Relaxed point defects in AsSbGa2 (I-42d)

Each is one defect in a periodic cell, named by the atoms that it adds and removes. Nearby atoms may have rearranged, and its site needn't be the most stable one. Unless it was free, the lattice is the bulk crystal's, which may come from another functional.

One As vacancy (As11Ga24Sb12, charge -3), loosely relaxed in r2SCAN+rVV10:
47
Lattice="2.9399 -8.8197 -5.8579 2.9399 8.8197 -5.8579 8.8197 -2.9399 5.8579" pbc="T T T"
As 5.813 -2.814 -8.883
Ga 4.464 -4.269 -7.368
Ga 7.37 -1.647 -7.369
Ga 4.387 1.649 -7.353
Sb 5.876 -0.008 -5.897
As 8.809 2.922 -5.882
Sb 5.8 -5.96 -5.793
As 2.957 -2.98 -5.848
As 8.833 -2.944 -5.849
Ga 3.961 -7.876 -4.731
Ga 13.597 -3.868 -4.684
Ga 7.496 -4.465 -4.422
Ga 4.271 -1.472 -4.402
Ga 10.151 -1.434 -4.363
Ga 7.449 1.488 -4.401
Ga 4.241 4.513 -4.419
Sb 5.88 -8.812 -2.976
As 2.995 -6 -3.02
As 8.834 -5.912 -2.898
Sb 5.894 -2.956 -2.936
Sb 11.741 -2.951 -2.926
As 2.953 0.012 -2.942
As 8.803 0.057 -2.916
Sb 5.857 2.999 -2.944
As 8.866 5.852 -2.903
Ga 7.388 -7.3 -1.453
Ga 4.326 -4.565 -1.513
Ga 7.353 -1.318 -1.453
Ga 4.395 1.371 -1.467
Ga 10.299 -4.559 -1.427
Ga 10.27 1.424 -1.438
Ga 7.39 4.523 -1.437
Ga 1.182 -0.787 -1.316
Sb 2.81 -2.781 -0.098
Sb 8.97 -8.992 -0.025
Sb 8.816 -2.937 0.029
As 5.881 0.009 0.012
As 11.751 0.046 -0.012
Sb 8.891 3.014 0.147
Ga 10.423 -7.394 1.509
Ga 7.184 -4.463 1.485
Ga 4.552 -1.516 1.475
Ga 10.449 -1.415 1.488
Ga 7.256 1.421 1.52
Sb 8.884 -5.801 2.99
Sb 8.779 -0.133 3.08
Ga 7.716 -2.268 4.69

One As vacancy (As11Ga24Sb12, charge +1), loosely relaxed in r2SCAN+rVV10:
47
Lattice="2.9399 -8.8197 -5.8579 2.9399 8.8197 -5.8579 8.8197 -2.9399 5.8579" pbc="T T T"
As 5.87 -2.861 -8.847
Sb 8.827 -0.074 -8.757
As 5.818 2.95 -8.77
Ga 4.38 -4.229 -7.396
Ga 7.327 -1.654 -7.284
Ga 4.379 1.618 -7.287
Sb 5.818 -5.894 -5.905
As 8.814 2.92 -5.867
As 8.815 -2.971 -5.848
Sb 5.872 0.004 -5.847
Ga 13.493 -4.18 -4.527
Ga 7.46 -4.432 -4.391
Ga 4.25 -1.488 -4.4
Ga 10.132 -1.457 -4.391
Ga 7.486 1.474 -4.383
Ga 4.255 4.433 -4.376
Ga 4.26 -7.357 -4.313
Sb 11.77 -2.913 -2.953
Sb 11.727 2.918 -2.966
As 8.815 -5.89 -2.938
Sb 5.871 -2.934 -2.932
As 2.924 0.009 -2.94
As 8.816 0.015 -2.93
Sb 5.865 2.942 -2.924
As 8.868 5.86 -2.876
Ga 7.367 -7.227 -1.481
Ga 4.413 -4.56 -1.489
Ga 10.289 -4.555 -1.482
Ga 1.399 -1.307 -1.52
Ga 7.355 -1.317 -1.47
Ga 4.399 1.319 -1.464
Ga 7.349 4.534 -1.459
Ga 10.272 1.335 -1.446
Ga 10.519 -10.699 -1.307
Sb 8.889 -8.921 -0.04
As 11.751 -5.877 -0.027
Sb 2.904 -2.891 0.013
Sb 8.825 -2.934 -0.014
As 5.893 0.011 -0.007
As 11.753 0.026 0.008
Sb 8.869 2.984 0.041
Ga 10.432 -7.368 1.419
Ga 7.189 -4.408 1.445
Ga 4.602 -1.475 1.473
Ga 10.436 -1.453 1.453
Ga 7.215 1.449 1.508
Sb 8.813 -0.074 2.978

One As vacancy (As11Ga24Sb12, charge -1), relaxed in r2SCAN+rVV10:
47
Lattice="2.9399 -8.8197 -5.8579 2.9399 8.8197 -5.8579 8.8197 -2.9399 5.8579" pbc="T T T"
As 5.856 2.896 -8.781
As 5.895 -2.9 -8.734
Sb 8.837 -0.077 -8.743
Ga 4.42 -4.308 -7.32
Ga 4.384 1.661 -7.263
Ga 7.401 -1.688 -7.239
As 8.788 2.896 -5.907
Sb 5.64 -6.11 -5.776
As 8.812 -3.038 -5.772
Sb 5.877 -0.009 -5.845
As 2.963 3.029 -5.841
Ga 7.38 -4.547 -4.384
Ga 4.227 -1.487 -4.406
Ga 10.172 -1.485 -4.366
Ga 7.471 1.474 -4.369
Ga 4.305 4.521 -4.377
Ga 3.87 -7.828 -4.29
Ga 13.78 -3.937 -4.301
As 2.899 0.013 -2.97
As 8.817 -5.913 -2.915
Sb 5.86 -2.941 -2.938
Sb 11.765 -2.918 -2.856
As 8.849 0.039 -2.922
Sb 5.881 2.984 -2.904
Ga 1.062 -0.979 -1.577
Ga 7.41 -7.318 -1.458
Ga 4.343 -4.526 -1.481
Ga 7.363 -1.309 -1.489
Ga 4.346 1.353 -1.479
Ga 10.279 -4.563 -1.447
Ga 10.298 1.415 -1.442
Ga 7.413 4.569 -1.44
Sb 8.99 -9.077 -0.09
Sb 2.778 -2.726 -0.109
As 11.749 -5.922 -0.014
Sb 8.811 -2.926 -0.004
As 5.923 0.081 -0.046
Sb 9.059 3.176 0.095
Ga 10.428 -7.443 1.418
Ga 7.157 -4.458 1.411
Ga 4.574 -1.435 1.396
Ga 10.466 -1.408 1.421
Ga 7.301 1.57 1.43
Sb 8.819 -5.907 2.834
As 5.901 -2.941 2.872
Sb 8.823 -0.005 2.898
Ga 7.765 -2.025 4.32

One As vacancy (As11Ga24Sb12, charge -2, atomic moments summing to 0.6 μB), loosely relaxed in r2SCAN+rVV10:
47
Lattice="2.9399 -8.8197 -5.8579 2.9399 8.8197 -5.8579 8.8197 -2.9399 5.8579" pbc="T T T"
As 5.852 -2.855 -8.802
Sb 8.813 -0.021 -8.795
As 5.9 2.875 -8.808
Ga 4.455 -4.29 -7.338
Ga 7.387 -1.662 -7.304
Ga 4.382 1.659 -7.306
As 2.946 -2.98 -5.863
Sb 5.871 -0.005 -5.869
As 8.799 2.911 -5.889
As 2.943 3.004 -5.852
Sb 5.731 -6.03 -5.778
As 8.826 -2.985 -5.814
Ga 3.888 -7.798 -4.511
Ga 13.73 -3.906 -4.521
Ga 7.442 -4.5 -4.409
Ga 4.249 -1.48 -4.404
Ga 10.168 -1.463 -4.364
Ga 7.455 1.484 -4.383
Ga 4.266 4.512 -4.386
As 2.909 0.002 -2.952
As 8.822 -5.909 -2.905
Sb 5.879 -2.947 -2.938
Sb 11.772 -2.939 -2.905
As 8.824 0.046 -2.925
Sb 5.861 2.985 -2.916
Ga 7.398 -7.311 -1.459
Ga 4.344 -4.534 -1.487
Ga 7.356 -1.312 -1.476
Ga 1.098 -0.95 -1.475
Ga 4.359 1.349 -1.471
Ga 10.299 -4.559 -1.449
Ga 10.269 1.409 -1.433
Ga 7.402 4.543 -1.439
Sb 8.993 -9.04 -0.053
Sb 2.793 -2.757 -0.087
Sb 8.814 -2.933 0.002
As 5.896 0.037 -0.018
Sb 8.966 3.089 0.127
Ga 7.165 -4.45 1.445
Ga 4.563 -1.47 1.446
Ga 10.44 -7.417 1.463
Ga 10.45 -1.416 1.453
Ga 7.268 1.492 1.473
Sb 8.831 -5.881 2.893
As 5.923 -2.945 2.929
Sb 8.804 -0.062 2.989
Ga 7.789 -2.127 4.507

One As vacancy (As11Ga24Sb12, charge -4, atomic moments summing to 0.6 μB), relaxed in r2SCAN+rVV10:
47
Lattice="2.9399 -8.8197 -5.8579 2.9399 8.8197 -5.8579 8.8197 -2.9399 5.8579" pbc="T T T"
As 5.825 -2.871 -8.855
Ga 7.383 -1.644 -7.394
Ga 4.377 1.645 -7.374
Ga 4.482 -4.298 -7.341
As 2.967 -2.969 -5.852
As 8.854 -2.924 -5.867
Sb 5.879 -0.01 -5.914
Sb 5.819 -5.969 -5.768
Ga 3.848 -7.814 -4.811
Ga 13.742 -3.969 -4.766
Ga 7.511 -4.442 -4.441
Ga 4.265 -1.448 -4.394
Ga 10.189 -1.43 -4.379
Ga 7.46 1.471 -4.411
Ga 4.257 4.466 -4.397
Sb 5.822 -8.772 -3.034
As 2.985 -5.972 -3.015
Sb 11.81 -2.984 -3.003
As 8.829 -5.891 -2.907
Sb 5.887 -2.96 -2.941
As 2.907 -0.037 -2.895
As 8.808 0.028 -2.923
Sb 5.871 2.958 -2.928
Ga 7.337 -7.268 -1.476
Ga 4.317 -4.561 -1.491
Ga 10.335 -4.54 -1.463
Ga 7.347 -1.33 -1.451
Ga 4.377 1.336 -1.46
Ga 7.41 4.535 -1.459
Ga 10.259 1.403 -1.438
Ga 1.111 -0.867 -1.177
Sb 8.921 -8.899 -0.051
Sb 2.839 -2.836 -0.074
As 5.861 -5.875 -0.015
Sb 8.83 -2.943 0.021
As 5.869 -0.014 0.018
As 11.741 0.019 -0.002
Sb 8.882 3.008 0.132
Ga 10.409 -7.363 1.512
Ga 7.181 -4.438 1.503
Ga 4.535 -1.53 1.499
Ga 10.445 -1.437 1.52
Ga 7.245 1.434 1.5
Sb 8.869 -5.8 3.006
As 5.961 -2.913 2.985
Sb 8.774 -0.096 3.062
Ga 7.758 -2.126 4.787

One Sb vacancy (As12Ga24Sb11, charge +3), relaxed in r2SCAN+rVV10:
47
Lattice="2.9399 -8.8197 -5.8579 2.9399 8.8197 -5.8579 8.8197 -2.9399 5.8579" pbc="T T T"
As 5.862 -2.966 -8.804
Ga 7.61 -1.869 -7.551
Ga 4.143 1.872 -7.579
Ga 4.43 -4.313 -7.328
Sb 5.874 -5.905 -5.863
As 8.833 -2.973 -5.805
As 2.918 2.937 -5.815
Ga 4.232 -7.361 -4.422
Ga 7.484 -4.471 -4.397
Ga 13.412 -4.406 -4.434
Ga 10.185 -1.451 -4.418
Ga 4.291 4.424 -4.43
Ga 3.998 -1.739 -4.164
Ga 7.778 1.729 -4.161
Sb 5.869 -8.759 -2.92
As 2.967 -5.859 -2.947
As 8.826 -5.888 -2.937
Sb 11.761 -3.004 -2.944
Sb 5.935 -2.94 -2.935
As 2.929 0.03 -2.934
As 8.848 -0.045 -2.913
Sb 5.836 2.925 -2.923
As 8.809 5.888 -2.928
Ga 10.29 -10.44 -1.478
Ga 7.396 -7.206 -1.454
Ga 10.234 -4.547 -1.458
Ga 1.457 -1.321 -1.465
Ga 10.296 1.348 -1.46
Ga 7.373 4.542 -1.474
Ga 4.384 -4.516 -1.447
Ga 7.325 -1.292 -1.427
Ga 4.415 1.288 -1.429
As 11.752 -5.896 -0.08
As 5.909 -5.849 -0.061
Sb 8.844 -8.82 -0.017
Sb 2.94 -2.907 -0.001
Sb 8.796 -2.937 -0.014
As 5.874 0.006 0.031
Sb 8.82 2.933 0.012
Ga 10.421 -7.33 1.455
Ga 7.198 -4.385 1.479
Ga 4.551 -1.467 1.485
Ga 10.386 -1.49 1.459
Ga 7.212 1.468 1.476
Sb 8.818 -5.868 2.919
Sb 8.818 -0.007 2.922
As 8.817 -2.935 5.83

One Sb vacancy (As12Ga24Sb11, charge -3), relaxed in r2SCAN+rVV10:
47
Lattice="2.9399 -8.8197 -5.8579 2.9399 8.8197 -5.8579 8.8197 -2.9399 5.8579" pbc="T T T"
As 5.868 -2.901 -8.841
As 5.748 2.799 -8.682
Ga 4.371 -4.19 -7.368
Ga 7.241 -1.501 -7.308
As 3.076 2.787 -5.995
Sb 5.849 -5.834 -5.923
As 8.827 -2.875 -5.879
As 14.647 -2.902 -5.859
Sb 11.709 0.028 -5.844
Ga 5.953 -0.154 -5.748
Ga 4.174 -1.285 -4.577
Ga 7.379 1.45 -4.576
Ga 7.45 -4.337 -4.456
Ga 4.138 4.386 -4.472
Ga 4.211 -7.242 -4.4
Ga 13.263 -4.313 -4.317
Ga 10.204 -1.523 -4.283
Sb 5.812 -2.822 -3.059
Sb 5.847 -8.792 -2.984
As 8.761 -5.826 -2.974
As 2.848 0.055 -2.973
As 8.81 0.064 -2.99
Sb 5.859 2.98 -3.011
Sb 11.95 -2.739 -2.659
Ga 4.338 -4.525 -1.625
Ga 10.303 -4.487 -1.574
Ga 10.238 -10.395 -1.469
Ga 7.304 -7.173 -1.489
Ga 1.407 -1.278 -1.482
Ga 7.341 -1.288 -1.543
Ga 4.376 1.366 -1.542
Ga 7.314 4.567 -1.497
Ga 10.344 1.267 -1.426
As 5.831 -5.807 -0.076
Sb 2.891 -2.93 -0.052
Sb 8.798 -2.908 -0.051
As 5.85 0.03 -0.067
As 11.68 -5.872 -0.024
Sb 8.822 2.973 -0.032
Ga 7.187 -4.39 1.414
Ga 4.513 -1.446 1.405
Ga 10.405 -1.343 1.39
Ga 7.152 1.53 1.413
Ga 10.481 -7.411 1.503
Sb 8.803 -5.882 2.896
As 5.852 -2.915 2.885
Sb 8.752 0.053 2.898

One Sb vacancy (As12Ga24Sb11, charge +1), loosely relaxed in r2SCAN+rVV10:
47
Lattice="2.9399 -8.8197 -5.8579 2.9399 8.8197 -5.8579 8.8197 -2.9399 5.8579" pbc="T T T"
As 5.892 -2.881 -8.728
Sb 8.787 0.008 -8.749
As 5.874 2.86 -8.723
Ga 4.411 -4.267 -7.342
Ga 7.287 -1.505 -7.187
Ga 4.53 1.46 -7.138
Sb 5.873 -5.877 -5.866
As 2.959 -2.942 -5.885
As 8.802 -2.922 -5.819
As 2.957 2.919 -5.848
Ga 4.328 -1.41 -4.511
Ga 7.456 1.482 -4.469
Ga 4.267 -7.347 -4.391
Ga 7.5 -4.427 -4.393
Ga 13.395 -4.41 -4.405
Ga 10.186 -1.472 -4.375
Ga 4.251 4.449 -4.394
Sb 5.903 -2.892 -2.995
As 2.978 0.024 -2.996
As 8.775 -0.04 -2.968
Sb 5.819 2.918 -2.954
As 8.826 -5.885 -2.939
Sb 11.817 -2.952 -2.879
Ga 10.295 -10.44 -1.458
Ga 7.366 -7.204 -1.488
Ga 10.286 -4.563 -1.48
Ga 4.384 -4.515 -1.528
Ga 1.494 -1.319 -1.507
Ga 10.279 1.309 -1.52
Ga 7.335 4.549 -1.511
Ga 7.327 -1.329 -1.447
Ga 4.391 1.306 -1.448
As 5.86 -5.871 -0.08
Sb 8.832 -8.811 -0.003
Sb 8.807 -2.958 -0.013
Sb 2.938 -2.927 -0.015
As 0.025 0 -0.027
As 5.855 -0.007 0.019
Sb 8.815 2.934 -0.005
Ga 10.453 -7.371 1.508
Ga 7.182 -4.43 1.461
Ga 4.533 -1.488 1.491
Ga 10.412 -1.459 1.46
Ga 7.202 1.464 1.461
Sb 8.823 -5.886 2.913
As 5.88 -2.943 2.926
Sb 8.811 -0.002 2.923

One Sb vacancy (As12Ga24Sb11, charge -1), loosely relaxed in r2SCAN+rVV10:
47
Lattice="2.9399 -8.8197 -5.8579 2.9399 8.8197 -5.8579 8.8197 -2.9399 5.8579" pbc="T T T"
As 5.815 2.74 -8.575
As 6.012 -2.755 -8.541
Ga 4.416 -4.207 -7.32
Ga 7.382 -1.138 -6.831
Ga 4.429 1.191 -6.808
Sb 5.87 -5.877 -5.88
As 2.953 -8.817 -5.849
As 2.942 -2.954 -5.811
As 8.846 -2.938 -5.845
Sb 11.734 0.006 -5.826
As 2.941 2.953 -5.757
Ga 7.409 1.063 -4.956
Ga 4.355 -1.025 -4.919
Ga 7.456 -4.363 -4.412
Ga 4.259 -7.334 -4.344
Ga 13.453 -4.435 -4.319
Ga 10.183 -1.518 -4.308
Ga 4.282 4.463 -4.274
Sb 5.793 -2.738 -3.169
Sb 5.937 2.747 -3.119
As 8.804 -5.856 -2.978
As 2.942 -0.016 -3.018
As 8.776 0.008 -2.998
Sb 5.898 -8.807 -2.902
Sb 11.77 2.918 -2.936
Sb 11.823 -2.988 -2.837
Ga 4.403 -4.484 -1.607
Ga 7.341 4.459 -1.571
Ga 7.369 -7.154 -1.5
Ga 10.281 -4.626 -1.467
Ga 1.476 -1.312 -1.489
Ga 7.313 -1.335 -1.53
Ga 4.38 1.311 -1.522
Ga 10.293 1.286 -1.497
Ga 10.269 -10.435 -1.424
As 5.857 -5.844 -0.101
Sb 2.928 -2.945 -0.017
Sb 8.806 -2.944 -0.048
As 5.848 -0.012 -0.022
Sb 8.858 2.934 0.029
Ga 7.206 -4.446 1.422
Ga 7.179 1.47 1.433
Ga 4.55 -1.504 1.464
Ga 10.363 -1.442 1.506
Ga 10.461 -7.449 1.563
As 5.901 -2.963 2.914
Sb 8.776 0.04 2.959

One Sb vacancy (As12Ga24Sb11, charge -4, atomic moments summing to 0.5 μB), loosely relaxed in r2SCAN+rVV10:
47
Lattice="2.9399 -8.8197 -5.8579 2.9399 8.8197 -5.8579 8.8197 -2.9399 5.8579" pbc="T T T"
As 5.881 -2.91 -8.833
Sb 8.776 -0.008 -8.8
As 5.753 2.798 -8.662
Ga 4.373 -4.197 -7.365
Ga 7.156 -1.473 -7.209
Ga 5.65 0.148 -6.149
As 3.047 2.814 -5.998
Sb 5.855 -5.849 -5.905
As 8.82 -2.867 -5.878
Sb 5.844 5.862 -5.903
As 14.665 -2.912 -5.845
Sb 11.707 0.023 -5.801
Ga 7.274 1.345 -4.691
Ga 4.303 -1.235 -4.642
Ga 4.137 4.368 -4.461
Ga 4.226 -7.257 -4.361
Ga 7.463 -4.334 -4.445
Ga 13.273 -4.318 -4.293
Ga 10.21 -1.556 -4.23
As 8.782 -5.827 -2.962
Sb 5.81 -2.825 -3.049
As 2.877 0.032 -2.991
As 8.787 0.078 -3.01
Sb 5.884 2.955 -3.044
Sb 11.751 2.912 -2.944
Sb 12.034 -2.715 -2.604
Ga 4.376 -4.548 -1.617
Ga 10.346 -4.474 -1.571
Ga 7.351 -1.288 -1.553
Ga 4.375 1.374 -1.553
Ga 7.318 -7.183 -1.481
Ga 1.43 -1.285 -1.483
Ga 7.284 4.567 -1.495
Ga 10.231 -10.401 -1.438
Ga 10.293 1.269 -1.409
As 5.834 -5.843 -0.051
As 5.847 0.024 -0.068
As 11.71 -5.849 -0.018
Sb 8.812 -2.908 -0.043
Sb 8.811 3.001 -0.017
Ga 7.206 -4.417 1.42
Ga 4.514 -1.45 1.425
Ga 10.424 -1.347 1.4
Ga 7.159 1.521 1.418
Ga 10.522 -7.405 1.502
As 5.863 -2.932 2.894
Sb 8.751 0.03 2.915

One Sb vacancy (As12Ga24Sb11, charge -2, atomic moments summing to 0.6 μB), loosely relaxed in r2SCAN+rVV10:
47
Lattice="2.9399 -8.8197 -5.8579 2.9399 8.8197 -5.8579 8.8197 -2.9399 5.8579" pbc="T T T"
As 5.956 -2.815 -8.602
Sb 8.724 -0.053 -8.638
As 5.838 2.797 -8.614
Ga 4.396 -4.26 -7.34
Ga 7.088 -1.282 -6.728
Ga 4.682 1.257 -6.682
Sb 5.879 -5.901 -5.874
As 2.959 -2.973 -5.829
As 8.837 -2.935 -5.804
Sb 11.735 -0.011 -5.813
As 2.96 2.959 -5.813
Ga 4.564 -1.13 -5.057
Ga 7.171 1.214 -5.04
Ga 7.49 -4.408 -4.392
Ga 4.281 -7.346 -4.319
Ga 13.422 -4.406 -4.32
Ga 10.166 -1.509 -4.27
Ga 4.247 4.454 -4.299
Sb 5.823 -2.788 -3.145
As 3.041 -0.052 -3.106
As 8.698 0.064 -3.062
Sb 5.923 2.825 -3.056
As 8.818 -5.906 -2.948
Sb 11.898 -2.91 -2.753
Ga 4.425 -4.473 -1.591
Ga 7.333 -7.19 -1.478
Ga 10.32 -4.618 -1.486
Ga 1.529 -1.288 -1.526
Ga 7.318 -1.317 -1.545
Ga 4.385 1.303 -1.539
Ga 10.261 1.296 -1.532
Ga 7.315 4.511 -1.523
Ga 10.274 -10.448 -1.422
As 5.86 -5.823 -0.08
Sb 8.829 -2.932 -0.072
Sb 2.931 -2.937 -0.011
As 0.037 -0.001 0.004
As 5.833 -0.022 -0.01
Sb 8.845 2.952 0.025
Ga 7.209 -4.406 1.408
Ga 7.191 1.45 1.426
Ga 10.468 -7.426 1.536
Ga 4.497 -1.465 1.515
Ga 10.427 -1.458 1.463
Sb 8.835 -5.876 2.91
As 5.886 -2.95 2.922
Sb 8.79 -0.017 2.932

One Ga vacancy (As12Ga23Sb12, charge -3), relaxed in r2SCAN+rVV10:
47
Lattice="2.9399 -8.8197 -5.8579 2.9399 8.8197 -5.8579 8.8197 -2.9399 5.8579" pbc="T T T"
As 5.886 -2.914 -8.783
Ga 7.458 -1.541 -7.419
Ga 4.463 1.727 -7.384
Ga 4.518 -4.31 -7.245
As 2.945 -2.96 -5.861
As 8.821 -2.935 -5.881
Sb 5.882 0.007 -5.917
As 3.102 -8.663 -5.738
Sb 5.681 -6.048 -5.631
Ga 7.449 -4.471 -4.5
Ga 13.465 -4.339 -4.466
Ga 4.273 -1.459 -4.405
Ga 10.172 -1.477 -4.412
Ga 7.481 1.477 -4.419
Ga 4.265 4.442 -4.396
Sb 5.724 -8.655 -3.164
As 3.079 -6.027 -3.072
As 8.797 -5.883 -2.937
Sb 5.882 -2.971 -2.948
Sb 11.802 -2.931 -2.934
As 2.936 -0.01 -2.909
As 8.823 0.001 -2.946
Sb 5.855 2.925 -2.918
Ga 7.294 -7.311 -1.54
Ga 4.302 -4.595 -1.524
Ga 10.309 -4.568 -1.484
Ga 7.328 -1.322 -1.479
Ga 10.285 1.342 -1.458
Ga 7.358 4.556 -1.478
Ga 10.342 -10.535 -1.396
Ga 1.382 -1.282 -1.414
Ga 4.321 1.398 -1.372
As 5.865 -5.89 -0.064
Sb 8.852 -8.816 -0.019
Sb 2.954 -2.91 -0.01
Sb 8.821 -2.944 -0.011
As 5.855 -0.012 -0.001
As 11.75 -0.001 0.006
Sb 8.821 2.953 0.028
Ga 7.187 -4.449 1.44
Ga 10.5 -7.418 1.531
Ga 10.423 -1.464 1.497
Ga 7.198 1.449 1.481
Ga 4.508 -1.426 1.558
Sb 8.839 -5.888 2.904
As 5.902 -2.952 2.909
Sb 8.817 0.004 2.984

One Ga vacancy (As12Ga23Sb12, charge -2, atomic moments summing to 0.6 μB), loosely relaxed in r2SCAN+rVV10:
47
Lattice="2.9399 -8.8197 -5.8579 2.9399 8.8197 -5.8579 8.8197 -2.9399 5.8579" pbc="T T T"
As 5.867 -2.948 -8.768
Ga 7.381 -1.518 -7.425
Ga 4.438 1.712 -7.365
Ga 4.485 -4.335 -7.233
As 8.817 -2.907 -5.916
Sb 5.857 0.011 -5.884
As 2.952 -2.963 -5.845
As 3.117 -8.689 -5.713
Sb 5.693 -6.1 -5.589
Ga 7.444 -4.445 -4.522
Ga 13.441 -4.357 -4.46
Ga 4.265 -1.465 -4.382
Ga 10.153 -1.481 -4.405
Ga 7.477 1.469 -4.406
Ga 4.261 4.437 -4.395
Sb 5.784 -8.658 -3.154
As 3.063 -6.023 -3.037
As 8.814 -5.851 -2.951
Sb 5.891 -2.968 -2.948
Sb 11.794 -2.939 -2.933
As 2.943 0 -2.905
As 8.819 -0.002 -2.94
Sb 5.855 2.933 -2.92
Ga 7.314 -7.236 -1.536
Ga 4.332 -4.591 -1.518
Ga 10.315 -4.564 -1.478
Ga 7.348 -1.341 -1.485
Ga 10.279 1.339 -1.465
Ga 7.348 4.558 -1.488
Ga 10.356 -10.53 -1.399
Ga 1.394 -1.283 -1.432
Ga 4.338 1.396 -1.378
Sb 8.824 -8.839 -0.031
As 5.864 -5.883 -0.031
Sb 2.938 -2.931 -0.026
Sb 8.834 -2.943 -0.006
As 5.896 0 -0.017
As 11.744 0.012 0.006
Sb 8.82 2.955 0.013
Ga 7.198 -4.43 1.437
Ga 10.48 -7.417 1.5
Ga 10.437 -1.468 1.486
Ga 4.54 -1.442 1.466
Ga 7.208 1.467 1.478
Sb 8.831 -5.888 2.916
As 5.894 -2.94 2.923
Sb 8.828 -0.007 2.968

One interstitial As atom (As13Ga24Sb12, charge +1), loosely relaxed in r2SCAN+rVV10:
49
Lattice="2.9399 -8.8197 -5.8579 2.9399 8.8197 -5.8579 8.8197 -2.9399 5.8579" pbc="T T T"
As 5.843 2.952 -8.775
As 5.846 -2.942 -8.739
Ga 7.422 -1.627 -7.379
Ga 4.411 -4.292 -7.271
Ga 4.372 1.636 -7.301
Sb 6.002 0.044 -5.991
As 8.744 2.99 -5.85
Sb 5.876 -5.925 -5.839
As 2.984 -2.913 -5.836
As 8.786 -2.936 -5.82
Sb 11.586 0.221 -5.698
Sb 5.932 5.813 -5.749
As 14.253 -2.802 -5.584
Ga 4.546 -1.519 -4.559
Ga 4.217 -7.363 -4.381
Ga 7.513 -4.468 -4.352
Ga 7.467 1.495 -4.371
Ga 4.164 4.408 -4.36
Ga 10.072 -1.453 -4.334
Ga 13.17 -4.496 -4.213
As 3.414 0.1 -3.158
Sb 5.894 -8.802 -2.958
As 8.837 -5.912 -2.881
Sb 5.928 -2.984 -2.9
As 8.745 -0.002 -2.889
Sb 11.594 2.867 -2.862
Sb 5.901 3.029 -2.926
Sb 11.645 -2.915 -2.824
As 8.767 5.954 -2.849
Ga 2.288 -1.345 -1.661
Ga 4.375 -4.553 -1.465
Ga 7.256 -7.113 -1.449
Ga 10.239 -4.571 -1.373
Ga 7.364 -1.366 -1.403
Ga 4.553 1.394 -1.412
Ga 7.326 4.614 -1.418
Ga 10.019 -10.209 -1.303
Ga 10.174 1.257 -1.344
As 5.923 -0.017 0.029
As 11.714 -0.025 0.043
Sb 8.729 2.923 0.049
Sb 8.811 -2.97 0.109
Ga 10.489 -7.256 1.529
Ga 7.098 -4.39 1.51
Ga 4.58 -1.43 1.488
Ga 7.216 1.407 1.55
Ga 10.47 -1.536 1.565
Sb 8.826 -0.054 3.034
As 8.944 -3.471 3.884

One interstitial As atom (As13Ga24Sb12, charge +3), relaxed in r2SCAN+rVV10:
49
Lattice="2.9399 -8.8197 -5.8579 2.9399 8.8197 -5.8579 8.8197 -2.9399 5.8579" pbc="T T T"
As 5.917 -2.918 -8.795
As 5.87 2.951 -8.779
Ga 4.417 1.582 -7.356
Ga 4.47 -4.22 -7.349
Ga 7.38 -1.599 -7.342
Sb 5.858 -5.898 -5.868
As 8.81 -2.941 -5.875
Sb 5.897 -0.002 -5.877
As 8.808 2.937 -5.854
As 2.93 2.907 -5.837
Sb 5.883 5.86 -5.826
Ga 10.187 -1.504 -4.456
Ga 4.244 -7.34 -4.379
Ga 7.458 -4.379 -4.436
Ga 13.437 -4.401 -4.382
Ga 4.271 -1.476 -4.448
Ga 7.487 1.472 -4.406
Ga 4.256 4.412 -4.365
Ga 10.011 -7.18 -4.275
Sb 5.794 -3.005 -2.984
Sb 11.782 -2.944 -2.977
As 8.876 -0.001 -2.985
Sb 5.862 2.906 -2.954
Sb 5.887 -8.79 -2.946
As 8.782 5.838 -2.904
As 8.72 -5.757 -2.845
As 3.031 -0.091 -2.839
Ga 7.282 -1.4 -1.616
Ga 10.416 1.409 -1.607
Ga 10.357 -4.536 -1.492
Ga 7.266 4.535 -1.494
Ga 10.22 -10.506 -1.438
Ga 7.317 -7.199 -1.442
Ga 4.376 -4.58 -1.423
Ga 1.492 -1.337 -1.397
Ga 4.442 1.346 -1.441
Sb 8.839 -8.786 -0.024
As 11.772 -5.891 -0.039
Sb 8.822 -2.973 0.02
As 0.01 0.013 -0.014
Sb 8.828 2.977 0.005
As 5.906 0.007 0.061
As 8.794 0.01 0.109
Ga 10.48 -7.362 1.436
Ga 7.144 -4.414 1.48
Ga 4.546 -1.495 1.512
Ga 10.55 -1.609 1.581
Sb 8.92 -5.791 2.843
Sb 8.783 0.009 2.971

One interstitial As atom (As13Ga24Sb12, charge -1), loosely relaxed in r2SCAN+rVV10:
49
Lattice="2.9399 -8.8197 -5.8579 2.9399 8.8197 -5.8579 8.8197 -2.9399 5.8579" pbc="T T T"
Sb 8.953 -0.051 -8.69
As 5.936 -3.04 -8.627
Ga 7.441 -1.651 -7.274
Ga 4.438 1.65 -7.298
Ga 4.412 -4.352 -7.233
Sb 5.954 0.008 -5.899
As 2.979 2.992 -5.869
Sb 5.863 -5.983 -5.792
As 2.95 -2.974 -5.841
As 8.828 -2.968 -5.764
As 14.097 -2.429 -4.871
Ga 4.362 -1.487 -4.469
Ga 10.219 -1.493 -4.35
Ga 7.527 1.477 -4.381
Ga 4.274 4.457 -4.383
Ga 7.473 -4.461 -4.341
Ga 4.379 -7.376 -4.121
Ga 13.278 -4.458 -3.918
As 3.083 0.053 -3.08
As 8.827 -5.907 -2.899
Sb 5.898 -2.932 -2.904
As 8.889 0.033 -2.931
Sb 5.926 2.993 -2.939
As 3.018 -5.808 -2.812
Sb 11.583 -2.95 -2.634
Ga 1.602 -1.393 -1.863
Ga 7.402 -1.3 -1.487
Ga 4.443 1.369 -1.504
Ga 10.352 1.408 -1.471
Ga 7.445 -7.244 -1.36
Ga 4.398 -4.452 -1.35
Ga 7.349 4.636 -1.443
Ga 10.138 -4.602 -1.279
As 11.267 5.23 -1.084
Sb 8.951 -9 -0.096
Sb 2.823 -2.822 -0.074
As 5.935 0.071 -0.06
As 5.883 -5.886 -0.031
Sb 8.952 3.118 0.003
Sb 8.731 -2.922 0.116
Ga 4.472 -1.367 1.287
Ga 10.522 -7.536 1.375
Ga 10.481 -1.435 1.412
Ga 7.265 1.618 1.357
Ga 7.115 -4.445 1.513
Sb 8.876 -6.028 2.697
As 5.642 -2.92 2.71
Sb 8.873 0.105 2.79
Ga 7.304 -1.622 3.905
